Relaxed structures: F-43m InP(110) on P21/c Ba3As14(010)

3 cells of InP(110) on 1 of Ba3As14(010), with [1-12] along [100]; the film is strained by −1.2% and −4.6% in the plane and +2.6% along its normal. The learned potential PET-MAD placed the film on the substrate, for up to three pairs of terminations. DFT then relaxed up to 6 Å on each side of the interface, with the rest of the substrate held and the rest of the film rigid, and the same atoms of each slab alone.

The interface (56 As, 12 Ba, 33 In and 33 P atoms), relaxed in r2SCAN+rVV10:
134
Lattice="6.8782 0 0 -0.0321 10.0673 0 0 0 64.8" pbc="T T F"
As 1.077 8.619 6.816
As 2.746 7.128 7.763
As 1.454 5.113 8.195
As 6.264 8.39 8.439
Ba 1.793 0.874 8.972
As 6.52 6.113 9.36
As 2.905 8.13 10.01
As 6.079 1.896 10.711
As 0.6 8.009 10.662
Ba 3.466 5.042 10.837
As 3.862 1.777 11.553
As 0.4 3.762 11.837
As 0.667 1.395 12.69
Ba 4.742 8.783 12.871
As 5.676 4.774 13.289
As 4.279 2.815 13.726
As 2.549 6.353 13.77
As 6.004 1.319 14.54
As 0.823 7.849 14.585
As 2.221 9.808 15.022
Ba 1.319 3.749 15.44
As 4.092 6.428 15.622
As 3.797 8.79 16.497
As 0.427 6.801 16.758
As 4.18 3.163 17.526
Ba 0 0 17.576
As 2.666 6.904 17.625
As 6.419 3.266 18.393
As 3.049 1.278 18.654
As 2.754 3.639 19.53
Ba 5.527 6.318 19.712
As 4.625 0.26 20.129
As 6.023 2.218 20.566
As 0.842 8.748 20.611
As 4.297 3.714 21.381
As 2.567 7.252 21.425
As 1.17 5.293 21.863
Ba 2.104 1.285 22.28
As 6.177 8.673 22.462
As 6.472 6.311 23.338
As 2.964 8.3 23.599
As 6.121 1.871 24.367
Ba 3.423 5.034 24.416
As 0.725 8.197 24.466
As 3.882 1.768 25.233
As 0.374 3.756 25.495
As 0.669 1.394 26.37
Ba 4.742 8.783 26.552
As 5.676 4.774 26.97
As 4.279 2.815 27.407
As 2.549 6.353 27.452
As 6.004 1.319 28.221
As 0.823 7.849 28.266
As 2.221 9.808 28.703
Ba 1.235 3.824 29.152
As 4.089 6.383 29.294
As 3.81 8.739 30.158
As 0.423 6.873 30.482
As 3.788 2.582 31.049
Ba 6.853 0.119 31.158
As 2.673 6.874 31.298
As 5.951 3.297 31.801
As 3.027 0.75 32.566
As 2.295 3.061 32.969
Ba 5.446 6.385 33.484
As 4.961 0.257 33.897
As 5.865 2.519 34.112
As 3.849 3.882 34.58
P 1.704 0.872 36.197
P 6.737 4.615 36.198
P 4.244 7.626 36.26
In 4.061 0.079 36.501
In 2.068 3.343 36.56
In 6.492 6.921 37.084
P 5.406 1.108 38.439
In 5.606 3.65 38.363
In 0.935 0.37 38.514
In 3.281 6.896 38.514
P 3.208 4.385 38.575
P 1.01 7.925 38.804
P 6.622 4.399 40.624
In 4.421 0.296 40.654
P 2.041 1.103 40.687
In 2.128 3.609 40.717
P 4.339 7.814 40.663
In 6.669 6.909 40.778
In 0.99 0.268 42.824
P 5.512 1.104 42.823
In 5.565 3.624 42.824
P 3.208 4.46 42.823
In 3.262 6.98 42.824
P 0.905 7.816 42.823
In 4.429 0.268 44.959
P 2.073 1.104 44.958
In 2.126 3.624 44.959
P 6.648 4.46 44.958
In 6.701 6.98 44.959
P 4.344 7.816 44.958
In 0.99 0.268 47.093
P 5.512 1.104 47.093
In 5.565 3.624 47.093
P 3.208 4.46 47.093
In 3.262 6.98 47.093
P 0.905 7.816 47.093
In 4.429 0.268 49.228
P 2.073 1.104 49.228
In 2.126 3.624 49.228
P 6.648 4.46 49.228
In 6.701 6.98 49.228
P 4.344 7.816 49.228
In 0.99 0.268 51.363
P 5.512 1.104 51.363
In 5.565 3.624 51.363
P 3.208 4.46 51.363
In 3.262 6.98 51.363
P 0.905 7.816 51.363
In 4.417 0.248 53.462
P 2.053 1.08 53.519
In 2.114 3.603 53.462
P 6.627 4.436 53.519
In 6.689 6.959 53.462
P 4.324 7.792 53.519
P 5.511 1.096 55.594
P 3.208 4.451 55.594
P 0.904 7.807 55.594
In 0.991 0.264 55.712
In 5.566 3.619 55.712
In 3.263 6.975 55.712
In 4.102 0.008 57.341
In 1.798 3.364 57.341
In 6.373 6.72 57.341
P 1.914 0.971 58.011
P 6.489 4.326 58.011
P 4.186 7.682 58.011

The strained slab of F-43m InP(110) alone (33 In and 33 P atoms), relaxed in r2SCAN+rVV10:
66
Lattice="6.8782 0 0 -0.0321 10.0673 0 0 0 35.84" pbc="T T F"
P 1.895 0.959 6.99
P 6.47 4.314 6.99
P 4.167 7.67 6.99
In 4.092 0.001 7.658
In 1.788 3.357 7.658
In 6.364 6.713 7.658
In 0.991 0.259 9.284
In 5.566 3.615 9.284
In 3.263 6.971 9.284
P 5.503 1.089 9.416
P 3.2 4.445 9.416
P 0.896 7.8 9.417
In 4.408 0.235 11.546
P 2.04 1.068 11.486
In 2.105 3.591 11.546
P 6.614 4.423 11.486
In 6.68 6.947 11.546
P 4.311 7.779 11.486
In 0.982 0.256 13.65
P 5.504 1.092 13.65
In 5.557 3.611 13.65
P 3.2 4.448 13.65
In 3.254 6.967 13.65
P 0.897 7.804 13.65
In 4.421 0.256 15.785
P 2.065 1.092 15.785
In 2.118 3.611 15.785
P 6.639 4.448 15.785
In 6.693 6.967 15.785
P 4.336 7.804 15.785
In 0.982 0.256 17.92
P 5.504 1.092 17.92
In 5.557 3.611 17.92
P 3.2 4.448 17.92
In 3.254 6.967 17.92
P 0.897 7.804 17.92
In 4.421 0.256 20.055
P 2.065 1.092 20.055
In 2.118 3.611 20.055
P 6.639 4.448 20.055
In 6.693 6.967 20.055
P 4.336 7.804 20.055
In 0.982 0.256 22.19
P 5.504 1.092 22.19
In 5.557 3.611 22.19
P 3.2 4.448 22.19
In 3.254 6.967 22.19
P 0.897 7.804 22.19
In 4.409 0.235 24.289
P 2.044 1.068 24.346
In 2.106 3.591 24.289
P 6.619 4.423 24.346
In 6.681 6.947 24.289
P 4.316 7.779 24.346
P 5.503 1.083 26.421
P 3.2 4.439 26.421
P 0.896 7.795 26.421
In 0.983 0.251 26.539
In 5.558 3.607 26.539
In 3.255 6.963 26.539
In 1.79 3.352 28.168
In 6.365 6.707 28.168
In 4.062 10.063 28.168
P 1.906 0.958 28.838
P 6.481 4.314 28.838
P 4.177 7.67 28.838
